Relaxed crystal structures

Mn3Co (Cmcm), relaxed in r2SCAN:
{"group": "Cmcm", "cell": {"a": 5.593, "b": 8.612, "c": 4.277}, "sites": [["Mn", "4c", 0, 0.147, 0.25], ["Mn", "8g", 0.2479, 0.3882, 0.25], ["Co", "4c", 0, 0.6324, 0.25]]}
